Relaxed structures: I4/mcm Ta2B(101) on Fm-3m Pt(110)

1 cell of Ta2B(101) on 2 of Pt(110), with [11-1] along [1-1-2]; the film is strained by +4.3% and −3.5% in the plane and +0.0% along its normal. The learned potential PET-MAD placed the film on the substrate, for up to three pairs of terminations. DFT then relaxed up to 6 Å on each side of the interface, with the rest of the substrate held and the rest of the film rigid, and the same atoms of each slab alone.

The interface (7 B, 18 Pt and 14 Ta atoms), relaxed in r2SCAN+rVV10:
39
Lattice="2.7828 3.9354 0 -2.7828 3.9354 0 0 0 38.4" pbc="T T F"
Pt -2.772 3.937 7.194
Pt 0.011 3.937 7.194
Pt -1.384 1.969 8.373
Pt -1.384 5.904 8.373
Pt -2.779 3.937 9.872
Pt 0.004 3.937 9.872
Pt -1.389 1.968 11.257
Pt -1.389 5.904 11.257
Pt 0 0 12.622
Pt 0 3.935 12.622
Pt -1.388 1.963 14.044
Pt -1.389 5.906 14.024
Pt -2.769 3.932 15.435
Pt -0.005 3.938 15.408
Pt 1.386 2.002 16.802
Pt 1.399 5.875 16.863
Pt -0.028 3.97 18.162
Pt -2.717 3.934 18.387
Ta 1.34 2.102 19.515
Ta 1.355 5.64 19.884
B -0.392 3.92 20.226
Ta -2.422 3.855 21.394
B -0.445 5.243 21.527
Ta 0.544 3.051 22.078
Ta 1.368 5.549 23.223
B -0.424 7.217 23.641
Ta -1.35 4.788 23.839
Ta 0.479 3.231 25.101
B -0.449 0.897 25.412
Ta 0.474 6.428 25.716
Ta -1.34 4.852 26.973
B -0.422 2.416 27.161
Ta 1.381 4.117 27.59
Ta 0.56 6.605 28.781
B -0.419 4.414 29.243
Ta 0.435 1.901 29.437
Ta 1.398 4.182 30.682
B -0.388 5.654 30.73
Ta -1.394 3.493 31.192

The slab of Fm-3m Pt(110) alone (18 Pt atoms), relaxed in r2SCAN+rVV10:
18
Lattice="2.7828 3.9354 0 -2.7828 3.9354 0 0 0 24" pbc="T T F"
Pt -2.772 3.937 6.561
Pt 0.011 3.937 6.561
Pt -1.384 1.969 7.74
Pt -1.384 5.904 7.74
Pt -2.779 3.937 9.24
Pt 0.004 3.937 9.24
Pt -1.389 1.968 10.624
Pt -1.389 5.904 10.624
Pt 0 0 11.989
Pt 0 3.935 11.989
Pt -1.391 1.967 13.4
Pt -1.391 5.903 13.4
Pt -2.782 3.935 14.707
Pt 0.001 3.935 14.707
Pt -1.39 1.968 16.245
Pt -1.39 5.903 16.245
Pt -2.781 3.935 17.383
Pt 0.001 3.935 17.383

The strained slab of I4/mcm Ta2B(101) alone (7 B and 14 Ta atoms), relaxed in r2SCAN+rVV10:
21
Lattice="2.7828 3.9354 0 -2.7828 3.9354 0 0 0 25.6" pbc="T T F"
Ta 1.403 2.282 7.005
B -0.415 4.075 7.489
Ta 1.389 5.483 7.556
Ta -2.348 3.873 8.76
B -0.432 5.305 8.982
Ta 0.536 3.095 9.414
Ta 1.391 5.549 10.618
B -0.426 7.178 10.992
Ta -1.363 4.802 11.247
Ta 0.48 3.251 12.493
B -0.448 0.916 12.805
Ta 0.476 6.447 13.109
Ta -1.339 4.872 14.366
B -0.421 2.435 14.554
Ta 1.382 4.136 14.982
Ta 0.561 6.624 16.173
B -0.418 4.433 16.636
Ta 0.436 1.92 16.829
Ta 1.399 4.202 18.075
B -0.387 5.673 18.123
Ta -1.393 3.512 18.584
